Relaxed point defects in RbBiO3 (R-3)

Each is one defect in a periodic cell, named by the atoms that it adds and removes. Nearby atoms may have rearranged, and its site needn't be the most stable one. Unless it was free, the lattice is the bulk crystal's, which may come from another functional.

O in place of one Bi atom (Bi11O37Rb12, charge -1), loosely relaxed in r2SCAN:
60
Lattice="-2.8683 -8.2801 6.4497 -8.6049 1.656 6.4497 -8.6049 -1.656 -6.4497" pbc="T T T"
O -8.521 -2.969 -4.634
O -8.621 -1.598 -4.081
Bi -8.737 -4.823 -3.015
O -9.774 -6.421 -2.045
O -12.717 -1.237 -1.919
O -9.282 -3.406 -1.768
O -6.689 -1.259 -1.763
Rb -5.657 -3.372 -0.439
Rb -11.612 -3.298 -0.449
Rb -8.606 -1.614 0.219
Rb -11.428 -6.719 0.612
Rb -14.565 -1.653 0.606
Rb -2.772 -1.449 0.559
O -12.725 -9.288 1.817
O -10.375 -9.114 1.826
O -7.279 0.405 1.891
O -8.387 -6.821 1.995
O -13.9 -6.55 1.977
O -16.12 -4.169 1.954
O -7.442 -3.782 2
O -13.191 -3.569 2.032
O -5.116 -1.784 2.027
O -10.865 -1.749 2.012
O -13.185 0.331 2.015
O -10.409 -4.659 2.078
O -4.658 -4.73 2.053
Bi -11.387 -0.016 3.115
Bi -8.655 -5.031 3.225
Bi -2.863 -5.008 3.17
Bi -14.453 -4.854 3.17
Bi -5.638 -0.052 3.161
Bi -5.756 -3.373 3.311
Bi -11.508 -3.318 3.336
Bi -8.558 -8.392 3.444
Bi -14.279 -8.186 3.407
O -15.192 -6.484 4.309
O -9.665 0.261 4.349
O -6.636 -8.545 4.354
O -3.369 -6.684 4.409
O -6.281 -1.651 4.446
O -12.768 -4.586 4.487
O -6.991 -4.568 4.529
O -9.822 -3.798 4.54
O -4.047 -3.796 4.51
O -15.53 -3.626 4.507
O -11.945 -1.588 4.486
O -8.94 -6.6 4.598
O -12.8 -8.377 4.687
Rb -11.342 -6.495 5.918
Rb -5.654 -6.514 5.878
Rb -8.695 -1.741 5.897
Rb -17.291 -6.73 5.955
Rb -14.5 -5.072 6.982
Rb -8.397 -4.983 7.177
O -13.054 -7.024 8.341
O -7.08 -7.208 8.388
O -10.87 -4.995 8.398
O -10.376 -1.913 8.501
Bi -11.389 -6.666 9.645
O -9.697 -7.037 10.846

O in place of one Bi atom (Bi11O37Rb12, charge -3), loosely relaxed in r2SCAN:
60
Lattice="-2.8683 -8.2801 6.4497 -8.6049 1.656 6.4497 -8.6049 -1.656 -6.4497" pbc="T T T"
O -8.212 -1.879 -4.047
O -12.658 -1.418 -2.063
O -9.804 -6.41 -2.025
O -9.113 -3.498 -1.65
O -6.623 -1.037 -1.515
Rb -11.488 -3.397 -0.456
Rb -5.738 -3.345 -0.513
Rb -8.64 -1.594 0.22
Rb -14.255 -1.63 0.422
Rb -2.823 -1.467 0.535
Rb -11.47 -7.043 0.758
O -13.349 -9.191 1.698
O -10.106 -9.264 1.881
O -8.297 -6.784 1.947
O -13.869 -6.456 1.905
O -7.448 -3.74 1.903
O -5.209 -1.699 1.939
O -4.628 -4.635 1.981
O -16.139 -4.328 2.007
O -10.816 -1.755 2.034
O -16.504 -1.584 1.992
O -13.092 0.315 1.998
O -7.474 0.365 1.983
O -10.461 -4.72 2.066
O -13.209 -3.491 2.094
Bi -8.637 -5.011 3.129
Bi -11.37 -0.019 3.136
Bi -5.711 0.034 3.128
Bi -14.411 -4.922 3.17
Bi -2.875 -4.936 3.167
Bi -5.773 -3.288 3.223
Bi -14.243 -8.284 3.26
Bi -11.499 -3.322 3.337
Bi -8.561 -8.407 3.428
Bi -17.245 -3.197 3.45
O -15.107 -6.565 4.292
O -6.642 -8.555 4.355
O -3.47 -6.596 4.412
O -6.971 -4.511 4.423
O -4.064 -3.686 4.441
O -6.36 -1.608 4.381
O -9.694 0.312 4.418
O -8.926 -6.534 4.528
O -12.688 -4.632 4.492
O -9.738 -3.693 4.453
O -11.948 -1.594 4.498
O -15.477 -3.741 4.555
O -12.878 -8.4 4.718
Rb -17.188 -6.649 5.931
Rb -11.31 -6.631 5.891
Rb -5.842 -6.468 5.881
Rb -8.63 -1.63 5.965
Rb -14.388 -5.058 6.952
Rb -8.541 -4.836 7.027
O -13.074 -6.975 8.393
O -10.915 -4.951 8.415
O -7.51 -6.864 8.466
O -10.335 -1.856 8.529
Bi -11.438 -6.601 9.704
O -9.744 -6.973 10.905

O in place of one Bi atom (Bi11O37Rb12, charge -5), loosely relaxed in r2SCAN:
60
Lattice="-2.8683 -8.2801 6.4497 -8.6049 1.656 6.4497 -8.6049 -1.656 -6.4497" pbc="T T T"
O -8.311 -1.884 -4.131
Bi -8.779 -4.794 -3.009
O -9.823 -6.407 -2.01
O -12.496 -1.276 -2.012
O -9.461 -3.414 -1.767
O -6.426 -1.392 -1.638
Rb -5.508 -3.506 -0.391
Rb -11.708 -3.464 -0.345
Rb -8.618 -1.529 0.02
Rb -14.395 -1.59 0.476
Rb -2.606 -1.42 0.485
Rb -11.469 -7.108 0.896
O -13.432 -9.04 1.577
O -10.064 -9.394 1.858
O -8.502 -7.006 1.897
O -13.947 -6.297 1.925
O -7.255 -3.571 1.876
O -16.776 -1.62 1.872
O -13.024 0.281 1.922
O -10.775 -1.81 2.041
O -7.333 0.274 1.974
O -4.648 -4.8 2.074
O -10.77 -4.737 2.123
O -16.228 -4.315 2.052
O -4.904 -1.677 2.06
O -13.391 -3.307 2.255
Bi -8.703 -5.025 3.109
Bi -11.31 -0.044 3.066
Bi -14.194 -8.147 3.214
Bi -2.88 -5.025 3.19
Bi -5.551 0.033 3.171
Bi -14.526 -4.816 3.261
Bi -5.736 -3.277 3.263
Bi -8.534 -8.486 3.409
Bi -11.588 -3.319 3.406
O -6.524 -8.503 4.221
O -9.599 0.223 4.336
O -12.602 -8.111 4.431
O -3.385 -6.728 4.416
O -15.108 -6.513 4.364
O -7.039 -4.258 4.541
O -4.063 -3.825 4.507
O -11.895 -1.522 4.507
O -6.137 -1.537 4.479
O -8.831 -6.698 4.562
O -12.901 -4.482 4.641
O -9.978 -3.845 4.62
O -15.666 -3.648 4.627
Rb -5.819 -6.366 5.713
Rb -8.562 -1.794 5.806
Rb -17.263 -6.68 5.892
Rb -11.264 -6.38 5.867
Rb -8.468 -4.837 7.008
Rb -14.548 -5.145 7.065
O -12.962 -7.033 8.309
O -10.805 -5.006 8.433
O -7.505 -6.757 8.529
O -10.42 -1.925 8.502
Bi -11.334 -6.692 9.651
O -9.674 -7.021 10.9

O in place of one Bi atom (Bi11O37Rb12, charge +2, atomic moments summing to 0.9 μB), loosely relaxed in r2SCAN:
60
Lattice="-2.8683 -8.2801 6.4497 -8.6049 1.656 6.4497 -8.6049 -1.656 -6.4497" pbc="T T T"
O -7.667 -1.677 -3.481
O -10.185 -2.794 -2.98
O -6.875 -1.358 -2.215
O -9.911 -1.778 -2.06
O -12.714 -1.308 -2.04
O -9.975 -6.093 -1.914
Rb -11.568 -3.485 -0.514
Rb -5.584 -3.364 -0.514
Rb -14.241 -1.59 0.361
Rb -8.547 -1.674 0.489
Rb -11.508 -6.735 0.637
Rb -2.766 -1.437 0.635
O -8.165 -6.644 1.891
O -7.464 -3.69 1.948
O -5.218 -1.762 1.927
O -7.422 0.415 1.862
O -13.945 -6.595 2
O -10.401 -4.629 1.972
O -4.666 -4.643 2.001
O -16.124 -4.407 1.992
O -13.187 -3.589 1.984
O -10.882 -1.741 1.966
O -13.043 0.427 1.96
O -10.132 -8.85 2.051
O -15.874 -1.22 2.471
Bi -8.67 -4.966 3.126
Bi -5.77 -0.084 3.057
Bi -2.922 -4.953 3.161
Bi -14.44 -4.807 3.172
Bi -11.323 -0.046 3.154
Bi -8.341 -8.225 3.255
Bi -14.649 -8.091 3.307
Bi -5.801 -3.362 3.262
Bi -11.502 -3.322 3.274
Bi -17.336 -3.181 3.338
O -12.653 -8.799 3.734
O -9.083 -6.674 4.427
O -12.746 -4.597 4.441
O -7.051 -4.606 4.441
O -6.324 -1.634 4.392
O -9.662 0.348 4.431
O -6.729 -8.683 4.484
O -3.302 -6.62 4.474
O -15.013 -6.476 4.496
O -9.838 -3.818 4.479
O -4.173 -3.82 4.511
O -11.887 -1.613 4.474
O -15.576 -3.705 4.577
Rb -11.501 -6.669 5.797
Rb -5.711 -6.468 5.807
Rb -17.342 -6.504 5.872
Rb -8.664 -1.761 5.897
Rb -14.345 -5.021 6.973
Rb -8.612 -4.964 6.999
O -7.308 -7.153 8.265
O -13.069 -7.023 8.389
O -10.974 -4.964 8.392
O -10.353 -2.029 8.384
Bi -11.406 -6.595 9.667
O -9.619 -6.946 10.754

O in place of one Bi atom (Bi11O37Rb12, charge +4, atomic moments summing to 0.9 μB), loosely relaxed in r2SCAN:
60
Lattice="-2.8683 -8.2801 6.4497 -8.6049 1.656 6.4497 -8.6049 -1.656 -6.4497" pbc="T T T"
O -7.797 -1.784 -3.538
O -10.161 -2.658 -2.948
O -6.962 -1.6 -2.362
O -9.853 -1.685 -2.097
O -12.692 -1.321 -2.049
O -9.894 -5.954 -1.863
Rb -11.556 -3.466 -0.47
Rb -5.495 -3.315 -0.529
Rb -14.289 -1.602 0.375
Rb -8.475 -1.722 0.521
Rb -2.784 -1.399 0.617
Rb -11.47 -6.755 0.746
O -8.29 -6.738 1.849
O -10.204 -9.148 1.947
O -7.414 -3.82 1.897
O -5.256 -1.77 1.904
O -7.477 0.44 1.888
O -10.384 -4.57 1.953
O -4.547 -4.574 1.972
O -16.059 -4.499 1.973
O -13.13 -3.561 1.986
O -10.831 -1.671 1.984
O -13.051 0.386 1.964
O -13.903 -6.627 2.057
O -16.207 -1.507 2.372
Bi -5.818 -0.123 3.049
Bi -8.68 -5.041 3.094
Bi -8.4 -8.307 3.233
Bi -2.9 -4.906 3.223
Bi -14.32 -4.796 3.158
Bi -5.805 -3.394 3.24
Bi -11.293 0.016 3.174
Bi -14.791 -8.032 3.322
Bi -17.217 -3.346 3.269
Bi -11.425 -3.266 3.291
O -12.751 -8.693 3.754
O -9.214 -6.779 4.373
O -7.016 -4.734 4.373
O -6.341 -1.684 4.385
O -6.814 -8.723 4.5
O -15.085 -6.365 4.479
O -12.741 -4.499 4.49
O -9.792 -3.873 4.482
O -4.155 -3.789 4.519
O -15.555 -3.534 4.476
O -11.772 -1.582 4.512
O -9.67 0.451 4.487
O -3.171 -6.552 4.554
Rb -5.641 -6.53 5.804
Rb -11.564 -6.606 5.888
Rb -17.408 -6.547 5.89
Rb -8.694 -1.738 5.861
Rb -8.594 -5.03 6.89
Rb -14.443 -4.913 6.996
O -7.358 -7.153 8.266
O -13.104 -6.843 8.478
O -10.839 -4.863 8.486
O -10.246 -1.848 8.467
Bi -11.382 -6.542 9.714
O -9.582 -6.967 10.764

O in place of one Bi atom (Bi11O37Rb12, charge -2, atomic moments summing to 0.9 μB), loosely relaxed in r2SCAN:
60
Lattice="-2.8683 -8.2801 6.4497 -8.6049 1.656 6.4497 -8.6049 -1.656 -6.4497" pbc="T T T"
O -8.265 -1.797 -3.992
O -9.814 -6.413 -2.013
O -12.651 -1.377 -2.04
O -9.122 -3.457 -1.696
O -6.632 -1.097 -1.615
Rb -11.5 -3.384 -0.469
Rb -5.738 -3.364 -0.505
Rb -8.624 -1.587 0.226
Rb -14.315 -1.639 0.457
Rb -2.825 -1.474 0.528
Rb -11.443 -6.943 0.725
O -13.188 -9.216 1.726
O -10.173 -9.221 1.888
O -13.899 -6.49 1.91
O -7.454 -3.758 1.927
O -16.673 -1.463 1.949
O -7.405 0.392 1.939
O -8.338 -6.801 1.975
O -4.641 -4.655 1.998
O -16.129 -4.264 1.997
O -10.866 -1.743 2.01
O -5.191 -1.729 1.952
O -13.145 0.339 2.03
O -10.449 -4.696 2.068
O -13.214 -3.525 2.073
Bi -11.373 -0.01 3.131
Bi -5.679 0.008 3.124
Bi -8.655 -4.998 3.165
Bi -2.885 -4.961 3.172
Bi -14.421 -4.918 3.173
Bi -5.773 -3.309 3.245
Bi -14.223 -8.274 3.282
Bi -11.514 -3.312 3.33
Bi -8.532 -8.365 3.45
Bi -17.281 -3.212 3.46
O -15.096 -6.567 4.305
O -6.616 -8.52 4.356
O -3.442 -6.633 4.407
O -6.334 -1.614 4.394
O -9.675 0.286 4.387
O -12.715 -4.609 4.491
O -6.987 -4.523 4.452
O -9.768 -3.695 4.471
O -4.073 -3.728 4.466
O -11.963 -1.578 4.485
O -8.945 -6.536 4.557
O -15.509 -3.75 4.555
O -12.799 -8.423 4.66
Rb -17.199 -6.671 5.932
Rb -11.342 -6.585 5.897
Rb -5.765 -6.456 5.887
Rb -8.642 -1.662 5.949
Rb -14.422 -5.052 6.973
Rb -8.498 -4.883 7.081
O -13.069 -6.997 8.369
O -7.357 -6.993 8.403
O -10.909 -4.959 8.407
O -10.349 -1.869 8.536
Bi -11.418 -6.624 9.678
O -9.708 -6.979 10.865

Rb in place of one O atom (Bi12O35Rb13, charge +1), loosely relaxed in r2SCAN:
60
Lattice="-2.8683 -8.2801 6.4497 -8.6049 1.656 6.4497 -8.6049 -1.656 -6.4497" pbc="T T T"
O -10.715 -1.407 -4.543
Bi -8.896 -1.789 -3.655
O -8.92 -3.198 -2.077
O -9.847 -6.19 -1.92
O -12.569 -1.253 -1.882
Rb -11.544 -3.457 -0.614
Rb -5.772 -3.556 -0.438
Rb -2.73 -1.973 0.357
Rb -11.318 -6.587 0.638
Rb -8.835 -1.735 0.552
Rb -14.28 -1.522 0.693
O -10.408 -8.986 1.759
O -16.945 -1.874 1.771
O -8.397 -6.546 1.938
O -13.171 -3.692 1.934
O -11.13 -1.576 1.884
O -13.786 -6.664 1.998
O -4.585 -4.721 2
O -16.038 -4.63 1.997
O -10.351 -4.372 1.951
O -7.389 -3.621 2.009
O -5.054 -1.728 2.08
O -7.405 0.134 2.128
Bi -11.516 0.135 3.083
Bi -8.705 -8.226 3.184
Bi -2.85 -5.126 3.196
Bi -14.314 -4.947 3.169
Bi -8.703 -4.85 3.203
Bi -11.551 -3.159 3.24
Bi -14.393 -8.226 3.291
Bi -17.233 -3.402 3.255
Bi -5.688 -3.408 3.295
Bi -5.657 -0.095 3.359
O -12.48 -8.652 4.208
O -12.277 -1.477 4.304
O -6.786 -8.491 4.378
O -9.817 -3.455 4.418
O -9.814 0.219 4.399
O -3.225 -6.738 4.54
O -14.76 -6.56 4.523
O -9.234 -6.395 4.513
O -6.995 -4.565 4.48
O -12.718 -4.441 4.485
O -4.043 -3.952 4.515
O -15.532 -3.728 4.452
O -5.949 -1.752 4.619
O -6.91 1.047 4.617
Rb -17.268 -6.672 5.79
Rb -8.353 -1.638 5.824
Rb -11.701 -6.504 5.887
Rb -5.558 -6.454 5.888
Rb -8.538 -8.251 6.456
Rb -8.668 -4.777 6.913
Rb -14.575 -5.103 7.103
O -15.933 -7.565 8.242
O -13.018 -6.977 8.398
O -10.275 -2.225 8.42
O -10.819 -5.15 8.511
O -7.586 -6.854 8.62
Bi -11.414 -6.775 9.769

Rb in place of one O atom (Bi12O35Rb13, charge +3), loosely relaxed in r2SCAN:
60
Lattice="-2.8683 -8.2801 6.4497 -8.6049 1.656 6.4497 -8.6049 -1.656 -6.4497" pbc="T T T"
O -10.522 -1.324 -4.563
Bi -8.864 -1.813 -3.448
O -9.888 -6.2 -1.903
O -8.903 -3.261 -1.944
O -12.565 -1.287 -1.916
Rb -11.573 -3.511 -0.594
Rb -5.858 -3.538 -0.461
Rb -5.816 -0.031 -0.013
Rb -2.79 -1.916 0.446
Rb -8.921 -1.634 0.531
Rb -11.32 -6.723 0.659
Rb -14.278 -1.547 0.672
O -8.23 -6.348 1.705
O -10.398 -4.412 1.934
O -13.195 -3.707 1.941
O -16.869 -1.792 1.887
O -11.176 -1.637 1.901
O -13.822 -6.682 1.957
O -4.597 -4.658 1.98
O -16.07 -4.6 1.979
O -7.423 -3.431 2.019
O -5.059 -1.7 2.098
O -7.443 0.167 2.148
O -10.107 -8.975 2.306
Bi -8.401 -7.966 2.945
Bi -14.349 -4.982 3.137
Bi -8.693 -4.734 3.088
Bi -11.462 0.049 3.106
Bi -2.878 -5.094 3.194
Bi -14.398 -8.253 3.256
Bi -17.24 -3.421 3.302
Bi -5.694 -3.381 3.294
Bi -11.604 -3.221 3.265
Bi -5.686 -0.098 3.365
O -9.247 -6.571 4.247
O -12.514 -8.667 4.306
O -6.978 -8.587 4.346
O -12.243 -1.497 4.349
O -7.019 -4.695 4.363
O -9.854 -3.573 4.443
O -3.247 -6.715 4.538
O -14.735 -6.6 4.495
O -12.756 -4.482 4.487
O -4.102 -3.98 4.54
O -15.548 -3.812 4.476
O -9.884 0.33 4.479
O -6.043 -1.763 4.619
O -6.925 1.066 4.628
Rb -17.196 -6.648 5.697
Rb -11.61 -6.491 5.851
Rb -5.588 -6.51 5.879
Rb -8.448 -1.6 5.874
Rb -8.634 -4.811 6.916
Rb -14.363 -5.085 6.967
O -15.865 -7.546 8.18
O -13.04 -7.031 8.413
O -10.873 -5.118 8.489
O -10.281 -2.155 8.456
O -7.567 -6.923 8.565
Bi -11.421 -6.734 9.784

Rb in place of one O atom (Bi12O35Rb13, charge -1), loosely relaxed in r2SCAN:
60
Lattice="-2.8683 -8.2801 6.4497 -8.6049 1.656 6.4497 -8.6049 -1.656 -6.4497" pbc="T T T"
O -10.375 -1.248 -4.415
Bi -8.583 -1.695 -3.347
O -9.857 -6.407 -2.026
O -9.279 -3.445 -1.959
O -12.624 -1.224 -1.897
Rb -11.699 -3.427 -0.56
Rb -5.728 -3.613 -0.385
Rb -5.678 -0.068 -0.133
Rb -8.908 -1.742 0.485
Rb -2.547 -1.717 0.464
Rb -11.299 -6.594 0.597
Rb -14.393 -1.456 0.707
O -10.202 -8.862 1.591
O -8.312 -6.447 1.901
O -16.987 -1.849 1.854
O -11.129 -1.603 1.935
O -13.769 -6.588 2.01
O -4.69 -4.819 2.02
O -16.132 -4.625 1.993
O -10.414 -4.398 1.998
O -13.246 -3.601 1.979
O -5.018 -1.78 2.042
O -7.343 0.138 2.029
O -7.44 -3.548 2.05
Bi -8.686 -8.208 3.021
Bi -2.891 -5.178 3.146
Bi -11.481 0.119 3.124
Bi -14.407 -4.91 3.158
Bi -8.727 -4.83 3.224
Bi -14.293 -8.216 3.33
Bi -17.349 -3.368 3.264
Bi -5.706 -3.418 3.295
Bi -11.597 -3.166 3.286
Bi -5.605 -0.096 3.277
O -9.708 0.11 4.344
O -6.634 -8.482 4.411
O -3.342 -6.807 4.445
O -15.571 -3.656 4.419
O -12.262 -1.469 4.371
O -12.631 -8.54 4.508
O -14.908 -6.519 4.454
O -9.273 -6.368 4.495
O -7.009 -4.555 4.506
O -12.781 -4.438 4.501
O -4.049 -3.963 4.489
O -9.848 -3.452 4.456
O -6.878 1.058 4.524
O -5.983 -1.735 4.564
Rb -17.263 -6.718 5.766
Rb -11.643 -6.414 5.912
Rb -8.346 -1.688 5.898
Rb -5.539 -6.428 5.959
Rb -14.559 -5.196 7.033
Rb -8.611 -4.865 6.951
O -15.831 -7.572 8.205
O -12.986 -7.054 8.356
O -10.391 -2.231 8.375
O -7.422 -6.98 8.494
O -10.821 -5.187 8.454
Bi -11.39 -6.82 9.708

Rb in place of one O atom (Bi12O35Rb13, charge +2, atomic moments summing to 0.8 μB), loosely relaxed in r2SCAN:
60
Lattice="-2.8683 -8.2801 6.4497 -8.6049 1.656 6.4497 -8.6049 -1.656 -6.4497" pbc="T T T"
O -10.633 -1.364 -4.548
Bi -8.9 -1.816 -3.52
O -8.95 -3.261 -1.998
O -9.864 -6.215 -1.915
O -12.59 -1.26 -1.893
Rb -11.578 -3.48 -0.605
Rb -5.812 -3.542 -0.441
Rb -5.754 -0.01 -0.015
Rb -2.754 -1.951 0.403
Rb -8.886 -1.693 0.527
Rb -11.308 -6.651 0.654
Rb -14.284 -1.531 0.697
O -8.257 -6.388 1.797
O -16.915 -1.841 1.836
O -10.368 -4.371 1.929
O -13.184 -3.704 1.93
O -11.153 -1.612 1.889
O -13.793 -6.679 1.984
O -4.59 -4.692 1.995
O -16.061 -4.636 1.985
O -7.396 -3.482 2.021
O -10.254 -8.957 2.119
O -5.038 -1.711 2.094
O -7.428 0.141 2.137
Bi -8.508 -8.044 3.033
Bi -14.333 -4.966 3.146
Bi -8.688 -4.76 3.13
Bi -11.482 0.085 3.088
Bi -2.864 -5.122 3.199
Bi -11.583 -3.193 3.248
Bi -14.411 -8.239 3.278
Bi -17.238 -3.422 3.275
Bi -5.682 -3.392 3.299
Bi -5.677 -0.1 3.359
O -12.545 -8.683 4.293
O -12.27 -1.488 4.317
O -6.861 -8.533 4.367
O -9.256 -6.466 4.353
O -7.011 -4.62 4.425
O -15.529 -3.755 4.45
O -9.838 -3.507 4.428
O -9.849 0.262 4.439
O -3.233 -6.737 4.547
O -14.765 -6.572 4.503
O -12.732 -4.472 4.479
O -4.073 -3.981 4.536
O -5.989 -1.76 4.622
O -6.927 1.04 4.63
Rb -17.229 -6.673 5.735
Rb -11.661 -6.518 5.866
Rb -5.573 -6.468 5.892
Rb -8.393 -1.622 5.851
Rb -8.67 -4.8 6.901
Rb -14.438 -5.094 7
O -15.862 -7.55 8.186
O -13.023 -7.001 8.409
O -10.281 -2.206 8.436
O -10.843 -5.143 8.505
O -7.589 -6.886 8.589
Bi -11.416 -6.762 9.78

Bi in place of one O atom (Bi13O35Rb12, charge +3), loosely relaxed in r2SCAN:
60
Lattice="-2.8683 -8.2801 6.4497 -8.6049 1.656 6.4497 -8.6049 -1.656 -6.4497" pbc="T T T"
O -10.708 -1.398 -4.666
Bi -8.911 -1.781 -3.733
O -12.64 -1.19 -2.171
O -8.88 -3.136 -2.111
O -9.812 -6.116 -1.916
O -4.189 -0.453 -1.6
Rb -11.542 -3.336 -0.676
Rb -5.823 -3.465 -0.498
Rb -2.763 -2.085 0.47
Rb -11.307 -6.505 0.6
Rb -8.774 -1.846 0.575
Rb -14.288 -1.56 0.654
O -10.386 -8.969 1.701
O -16.936 -1.843 1.732
O -13.853 -6.613 1.832
O -4.524 -4.637 1.945
O -15.916 -4.423 1.923
O -13.056 -3.671 1.92
O -5.254 -1.673 1.868
O -7.437 0.297 1.912
O -7.397 -3.746 2.049
O -10.249 -4.451 2.07
O -10.983 -1.561 2.053
O -8.396 -6.642 2.235
Bi -14.367 -8.185 3.096
Bi -14.279 -4.909 3.113
Bi -2.8 -5.054 3.177
Bi -5.68 -3.413 3.239
Bi -5.75 -0.096 3.195
Bi -8.877 -8.388 3.276
Bi -17.169 -3.352 3.264
Bi -11.483 -3.222 3.286
Bi -11.522 0.07 3.286
Bi -8.638 -4.899 3.376
O -12.499 -8.591 4.062
O -14.859 -6.579 4.348
O -12.181 -1.582 4.442
O -3.1 -6.658 4.536
O -6.919 -4.567 4.545
O -12.687 -4.531 4.452
O -4.008 -3.849 4.453
O -15.492 -3.75 4.462
O -5.971 -1.719 4.486
O -9.839 0.394 4.53
O -6.924 1.068 4.469
O -9.806 -3.591 4.565
O -9.025 -6.535 4.999
Rb -17.296 -6.682 5.775
Rb -5.438 -6.487 5.798
Rb -8.362 -1.574 5.776
Rb -11.828 -6.565 5.974
Bi -8.485 -8.067 6.427
Rb -8.674 -4.585 7.037
Rb -14.666 -5 7.123
O -7.59 -7.054 8.148
O -10.932 -5.101 8.434
O -10.146 -2.271 8.396
O -16.001 -7.678 8.529
O -13.217 -6.89 8.543
Bi -11.475 -6.68 9.72

Bi in place of one O atom (Bi13O35Rb12, charge +5), loosely relaxed in r2SCAN:
60
Lattice="-2.8683 -8.2801 6.4497 -8.6049 1.656 6.4497 -8.6049 -1.656 -6.4497" pbc="T T T"
O -10.505 -1.326 -4.607
Bi -8.868 -1.826 -3.434
O -12.604 -1.224 -2.11
O -9.867 -6.203 -1.933
O -8.914 -3.27 -1.938
O -4.323 -0.558 -1.683
Rb -11.591 -3.456 -0.605
Rb -5.881 -3.471 -0.58
Bi -5.724 0.06 0.271
Rb -2.741 -1.985 0.467
Rb -8.938 -1.668 0.5
Rb -11.295 -6.706 0.63
Rb -14.252 -1.509 0.716
O -5.227 -1.534 1.831
O -13.835 -6.654 1.854
O -16.008 -4.498 1.924
O -4.527 -4.548 1.858
O -13.15 -3.699 1.911
O -16.83 -1.764 1.893
O -7.338 0.327 1.896
O -8.246 -6.459 2.012
O -10.353 -4.465 1.965
O -7.426 -3.472 1.975
O -11.133 -1.645 1.962
O -10.146 -8.896 2.419
Bi -14.329 -8.212 3.144
Bi -14.341 -4.959 3.09
Bi -2.834 -5.032 3.138
Bi -8.662 -4.716 3.146
Bi -5.689 -3.406 3.185
Bi -11.454 -0.022 3.223
Bi -8.463 -8.056 3.269
Bi -17.199 -3.409 3.302
Bi -11.578 -3.272 3.264
Bi -5.735 -0.066 3.322
O -12.573 -8.679 4.289
O -6.957 -4.676 4.349
O -14.848 -6.618 4.365
O -12.75 -4.545 4.444
O -4.072 -3.874 4.427
O -12.145 -1.593 4.44
O -3.252 -6.645 4.465
O -15.533 -3.844 4.479
O -9.824 -3.58 4.469
O -6.039 -1.76 4.461
O -9.853 0.415 4.508
O -6.975 1.111 4.492
O -9.103 -6.724 4.734
Rb -17.207 -6.642 5.783
Rb -5.54 -6.493 5.83
Rb -11.724 -6.524 5.88
Rb -8.397 -1.539 5.859
Rb -8.682 -4.655 6.905
Rb -14.449 -5.028 7.003
O -7.57 -7.068 8.209
O -13.119 -7.062 8.427
O -10.945 -5.078 8.395
O -10.18 -2.187 8.402
O -15.904 -7.566 8.473
Bi -11.492 -6.642 9.695

Bi in place of one O atom (Bi13O35Rb12, charge +7), loosely relaxed in r2SCAN:
60
Lattice="-2.8683 -8.2801 6.4497 -8.6049 1.656 6.4497 -8.6049 -1.656 -6.4497" pbc="T T T"
O -10.564 -1.311 -4.6
Bi -8.909 -1.875 -3.471
O -9.069 -3.304 -1.999
O -12.539 -1.141 -2.033
O -9.894 -6.22 -1.924
O -4.863 -0.914 -1.203
Rb -11.672 -3.503 -0.683
Rb -5.692 -3.605 -0.624
Rb -8.946 -1.643 0.31
Rb -2.64 -1.993 0.37
Bi -5.666 0.072 0.462
Rb -11.257 -6.719 0.678
Rb -14.223 -1.345 0.873
O -10.328 -4.264 1.724
O -11.242 -1.645 1.706
O -4.503 -4.63 1.85
O -13.21 -3.717 1.813
O -7.306 -3.388 1.832
O -16.876 -1.795 1.848
O -5.051 -1.477 1.827
O -13.831 -6.61 1.865
O -16.055 -4.511 1.92
O -7.234 0.169 1.862
O -8.703 -6.51 2.318
O -9.938 -9.233 2.56
Bi -8.682 -4.503 2.928
Bi -11.249 -0.073 3.007
Bi -2.813 -5.064 3.147
Bi -14.389 -4.921 3.082
Bi -11.643 -3.237 3.11
Bi -14.238 -8.148 3.189
Bi -5.649 -3.491 3.165
Bi -17.245 -3.423 3.292
Bi -5.615 -0.088 3.403
Bi -8.6 -8.114 3.585
O -12.41 -8.583 4.195
O -7.044 -4.745 4.187
O -9.873 -3.529 4.312
O -12.085 -1.491 4.267
O -14.755 -6.574 4.422
O -12.801 -4.377 4.397
O -5.974 -1.832 4.422
O -9.831 0.445 4.432
O -3.267 -6.681 4.45
O -4.123 -4.001 4.458
O -15.6 -3.861 4.487
O -6.966 1.037 4.477
O -9.203 -6.991 5.31
Rb -17.208 -6.655 5.703
Rb -5.549 -6.395 5.844
Rb -11.831 -6.347 5.849
Rb -8.316 -1.504 5.832
Rb -8.701 -4.577 6.793
Rb -14.651 -5.037 7.143
O -12.89 -7.168 8.255
O -7.585 -6.971 8.292
O -10.811 -5.107 8.417
O -10.222 -2.201 8.396
O -15.683 -7.147 8.849
Bi -11.425 -6.626 9.68
